Relaxed surfaces of Zn2AgPd (Fm-3m)

Miller indices refer to the conventional cell with roughly a = 6.2 Å. A slab's termination, or an adsorbate's site, needn't be the most stable one. Unless it was free, the lattice is the bulk crystal's, which may come from another functional.

A (110) slab (4 Ag, 4 Pd and 8 Zn atoms), relaxed in RPBE:
16
Lattice="4.4667 0 0 0 6.3169 0 0 0 21.1001" pbc="T T F"
Ag 0 0 7.031
Zn 2.233 1.641 7.171
Zn 2.233 4.676 7.171
Pd 0 3.158 7.336
Zn 0 1.527 9.359
Zn 0 4.79 9.359
Ag 2.233 3.158 9.504
Pd 2.233 0 9.551
Pd 0 3.158 11.549
Ag 0 0 11.596
Zn 2.233 1.632 11.742
Zn 2.233 4.685 11.742
Pd 2.233 0 13.764
Zn 0 1.518 13.929
Zn 0 4.799 13.929
Ag 2.233 3.158 14.069

A (110) slab with O added as an adsorbate (8 Ag, 1 O, 8 Pd and 16 Zn atoms), relaxed in RPBE with the first 16 atoms held:
33
Lattice="4.4667 6.3169 0 -4.4667 6.3169 0 0 0 21.1001" pbc="T T F"
Ag 0 0 5.781
Ag 0 6.317 5.781
Zn -2.233 4.676 5.921
Zn 2.233 4.676 5.921
Zn -2.233 7.958 5.921
Zn 2.233 7.958 5.921
Pd 0 3.158 6.086
Pd 0 9.475 6.086
Zn 0 1.527 8.109
Zn 0 4.79 8.109
Zn 0 7.844 8.109
Zn 0 11.107 8.109
Ag -2.233 3.158 8.254
Ag 2.233 3.158 8.254
Pd -2.233 6.317 8.301
Pd 2.233 6.317 8.301
Pd 0 3.158 10.215
Pd 0 9.475 10.315
Ag 0 0.056 10.369
Ag 0 6.261 10.369
Zn -2.239 4.653 10.503
Zn 2.239 4.653 10.503
Zn -2.227 7.981 10.503
Zn 2.227 7.981 10.503
Pd -2.233 6.317 12.47
Pd 2.233 6.317 12.47
Zn 0 7.793 12.656
Zn 0 11.157 12.656
Zn 0 1.461 12.755
Zn 0 4.856 12.755
Ag -2.098 9.475 12.892
Ag 2.098 9.475 12.892
O 0 3.158 13.653

A (110) slab with CO added as an adsorbate (8 Ag, 1 C, 1 O, 8 Pd and 16 Zn atoms), relaxed in RPBE with the first 16 atoms held:
34
Lattice="4.4667 6.3169 0 -4.4667 6.3169 0 0 0 21.1001" pbc="T T F"
Ag 0 0 5.781
Ag 0 6.317 5.781
Zn -2.233 4.676 5.921
Zn 2.233 4.676 5.921
Zn -2.233 7.958 5.921
Zn 2.233 7.958 5.921
Pd 0 3.158 6.086
Pd 0 9.475 6.086
Zn 0 1.527 8.109
Zn 0 4.79 8.109
Zn 0 7.844 8.109
Zn 0 11.107 8.109
Ag -2.233 3.158 8.254
Ag 2.233 3.158 8.254
Pd -2.233 6.317 8.301
Pd 2.233 6.317 8.301
Pd 0 3.158 10.266
Pd 0 9.475 10.266
Ag -4.448 6.317 10.35
Ag -0.019 6.317 10.35
Zn -2.233 4.726 10.527
Zn 2.233 4.684 10.474
Zn -2.233 7.907 10.526
Zn 2.233 7.95 10.475
Pd 2.233 6.317 12.492
Zn -0.03 1.572 12.589
Zn 0.03 4.745 12.589
Zn 0.03 7.889 12.589
Zn -0.03 11.062 12.589
Ag 2.233 3.169 12.79
Pd -2.233 6.316 12.775
Ag 2.233 9.465 12.791
C -2.233 6.319 14.721
O -2.233 6.318 15.876
